Relaxed surfaces of Sr3Ag2Hg2P4 (P-3m1)

Miller indices refer to the conventional cell with roughly a = 4.4 Å, c = 15.3 Å. A slab's termination, or an adsorbate's site, needn't be the most stable one. Unless it was free, the lattice is the bulk crystal's, which may come from another functional.

A (0001) slab (2 Ag, 2 Hg, 4 P and 3 Sr atoms), relaxed in r2SCAN+rVV10:
11
Lattice="4.3789 0 0 -2.1895 3.7923 0 0 0 28.5954" pbc="T T F"
Hg 2.189 1.264 7.837
P 0 2.528 8.226
Sr 0 0 10.155
P 2.189 1.264 12.235
Ag 0 2.528 12.215
Sr 0 0 14.298
Ag 2.189 1.264 16.381
P 0 2.528 16.361
Sr 0 0 18.441
P 2.189 1.264 20.369
Hg 0 2.528 20.758
